Relaxed structures: ZnPS3 on MoSe2

In the stack, the two sheets are strained by up to about 3% to share a cell.

The stack (Mo13P8S24Se26Zn8), relaxed in r2SCAN+rVV10:
79
Lattice="11.9051 0 0 5.9525 10.3101 0 0 0 24.0565" pbc="T T F"
Se 6.869 0.264 6.999
Se 3.664 1.059 6.998
Se 12.362 1.852 6.998
Se 9.157 2.643 6.999
Se 5.953 3.436 7
Se 2.747 4.23 6.999
Se 11.448 5.023 6.998
Se 8.244 5.816 6.998
Se 5.038 6.608 6.998
Se 13.737 7.401 6.998
Se 10.533 8.196 6.997
Se 7.328 8.988 6.996
Se 16.025 9.78 6.997
Mo 11.904 0 8.655
Mo 8.699 0.792 8.661
Mo 5.495 1.587 8.662
Mo 2.288 2.38 8.66
Mo 10.987 3.174 8.66
Mo 7.785 3.965 8.661
Mo 4.58 4.757 8.661
Mo 13.279 5.551 8.661
Mo 10.076 6.346 8.659
Mo 6.871 7.137 8.657
Mo 15.568 7.928 8.658
Mo 12.364 8.723 8.661
Mo 9.16 9.519 8.657
Se 6.867 0.263 10.324
Se 3.66 1.06 10.321
Se 12.358 1.851 10.318
Se 9.157 2.642 10.325
Se 5.954 3.437 10.326
Se 2.747 4.23 10.324
Se 11.448 5.025 10.325
Se 8.248 5.818 10.32
Se 5.041 6.606 10.319
Se 13.738 7.399 10.324
Se 10.534 8.198 10.322
Se 7.328 8.99 10.312
Se 16.025 9.775 10.317
S 4.303 0.169 13.859
S 10.255 0.179 13.864
S 1.303 1.869 13.864
S 7.248 1.87 13.854
S 4.272 3.629 13.853
S 10.224 3.628 13.855
S 7.273 5.325 13.863
S 13.23 5.329 13.853
S 4.266 7.029 13.863
S 10.221 7.021 13.852
S 7.246 8.779 13.869
S 13.199 8.784 13.851
P 0.313 0.173 14.365
P 6.265 0.171 14.36
P 3.286 5.327 14.361
P 9.24 5.325 14.361
Zn 6.262 3.605 15.446
Zn 12.213 3.605 15.448
Zn 9.238 8.759 15.45
Zn 15.189 8.757 15.45
Zn 3.291 1.896 15.46
Zn 9.244 1.897 15.459
Zn 6.268 7.052 15.461
Zn 12.221 7.052 15.458
P 0.313 0.171 16.554
P 6.265 0.171 16.551
P 3.288 5.326 16.552
P 9.241 5.325 16.552
S 2.273 0.172 17.055
S 8.226 0.172 17.053
S 5.284 1.87 17.055
S 11.237 1.871 17.057
S 2.307 3.627 17.055
S 8.26 3.626 17.056
S 5.249 5.327 17.054
S 11.202 5.327 17.053
S 8.261 7.024 17.056
S 14.212 7.024 17.056
S 5.283 8.783 17.055
S 11.237 8.782 17.054
